Relaxed structures: Pm-3m ScPt(110) on Pm-3m HoMg(110)

4 cells of ScPt(110) on 3 of HoMg(110), with [001] along [1-11]; the film is strained by −0.7% and −0.7% in the plane and +0.9% along its normal. The learned potential PET-MAD placed the film on the substrate, for up to three pairs of terminations. DFT then relaxed up to 6 Å on each side of the interface, with the rest of the substrate held and the rest of the film rigid, and the same atoms of each slab alone.

The interface (15 Ho, 15 Mg, 20 Pt and 20 Sc atoms), relaxed in r2SCAN+rVV10:
70
Lattice="3.7637 5.3226 0 -7.5273 5.3226 0 0 0 35.84" pbc="T T F"
Mg -1.883 2.651 6.61
Mg -5.647 7.974 6.61
Mg -1.883 7.974 6.61
Ho -3.764 5.312 6.766
Ho 0 5.312 6.766
Ho -3.764 10.634 6.766
Ho -0.005 2.66 9.293
Ho -3.769 7.982 9.293
Ho -0.005 7.982 9.293
Mg -5.646 5.323 9.378
Mg -1.882 5.323 9.378
Mg 1.882 5.323 9.378
Ho 0 0 12.021
Mg -1.882 2.661 12.021
Mg 1.882 2.661 12.021
Ho -3.764 5.323 12.021
Ho 0 5.323 12.021
Mg -1.882 7.984 12.021
Ho -3.762 7.988 14.623
Ho -0.084 2.587 14.716
Ho -3.679 2.742 14.718
Mg -5.643 5.327 14.668
Mg 1.782 5.273 14.658
Mg -1.781 5.378 14.659
Ho -3.72 5.561 17.244
Ho -3.805 10.421 17.24
Mg 1.729 2.524 17.313
Mg -1.727 8.137 17.315
Ho 0.005 5.33 17.493
Mg -1.877 2.669 17.601
Pt -4.696 6.604 19.827
Pt -2.816 9.377 19.822
Sc 0.01 1.45 19.918
Sc -3.757 3.885 19.919
Pt -0.985 4.097 19.912
Pt 1.001 6.561 19.913
Sc 1.943 4.012 19.964
Sc -1.927 6.645 19.965
Sc -5.636 5.327 22.141
Sc -1.871 2.667 22.199
Pt 0.937 2.665 22.197
Pt -2.863 5.318 22.214
Sc 0.01 5.327 22.212
Pt 2.88 5.339 22.213
Sc -3.754 7.989 22.174
Pt -0.916 7.988 22.196
Sc 0.014 1.333 24.503
Sc -3.75 3.994 24.503
Pt -0.927 3.994 24.503
Sc 1.896 3.994 24.503
Pt -4.69 6.655 24.503
Sc -1.868 6.655 24.503
Pt 0.955 6.656 24.503
Pt -2.809 9.317 24.503
Sc -1.867 2.662 26.806
Sc -5.63 5.323 26.806
Sc 0.015 5.323 26.806
Sc -3.748 7.985 26.806
Pt 0.956 2.662 26.851
Pt -2.807 5.323 26.851
Pt 2.838 5.323 26.851
Pt -0.926 7.984 26.851
Pt -0.928 3.994 28.91
Pt -4.691 6.655 28.91
Pt 0.954 6.655 28.91
Pt -2.81 9.316 28.91
Sc 0.013 1.336 29.176
Sc -3.751 3.997 29.176
Sc 1.895 3.997 29.176
Sc -1.869 6.658 29.176

The strained slab of Pm-3m ScPt(110) alone (20 Pt and 20 Sc atoms), relaxed in r2SCAN+rVV10:
40
Lattice="3.7637 5.3226 0 -7.5273 5.3226 0 0 0 22.4" pbc="T T F"
Sc 0.017 1.336 6.536
Sc -3.747 3.998 6.536
Sc 1.899 3.998 6.536
Sc -1.865 6.659 6.536
Pt -0.924 3.997 6.788
Pt -4.687 6.658 6.788
Pt 0.958 6.658 6.788
Pt -2.805 9.319 6.788
Sc -1.865 2.667 8.913
Pt 0.959 2.666 8.854
Sc -5.629 5.328 8.913
Pt -2.805 5.328 8.854
Sc 0.017 5.328 8.913
Pt 2.84 5.328 8.854
Sc -3.747 7.989 8.913
Pt -0.923 7.989 8.854
Sc 0.015 1.338 11.201
Sc -3.749 3.999 11.201
Pt -0.926 3.999 11.201
Sc 1.897 3.999 11.201
Pt -4.689 6.66 11.201
Sc -1.867 6.66 11.201
Pt 0.956 6.66 11.201
Pt -2.808 9.322 11.201
Sc -1.866 2.667 13.503
Pt 0.957 2.666 13.548
Sc -5.629 5.328 13.503
Pt -2.806 5.328 13.548
Sc 0.016 5.328 13.503
Pt 2.839 5.328 13.548
Sc -3.747 7.989 13.503
Pt -0.925 7.989 13.548
Pt -0.927 3.998 15.608
Pt -4.69 6.66 15.608
Pt 0.955 6.66 15.608
Pt -2.809 9.321 15.608
Sc 0.014 1.341 15.873
Sc -3.75 4.002 15.873
Sc 1.896 4.002 15.873
Sc -1.868 6.663 15.873
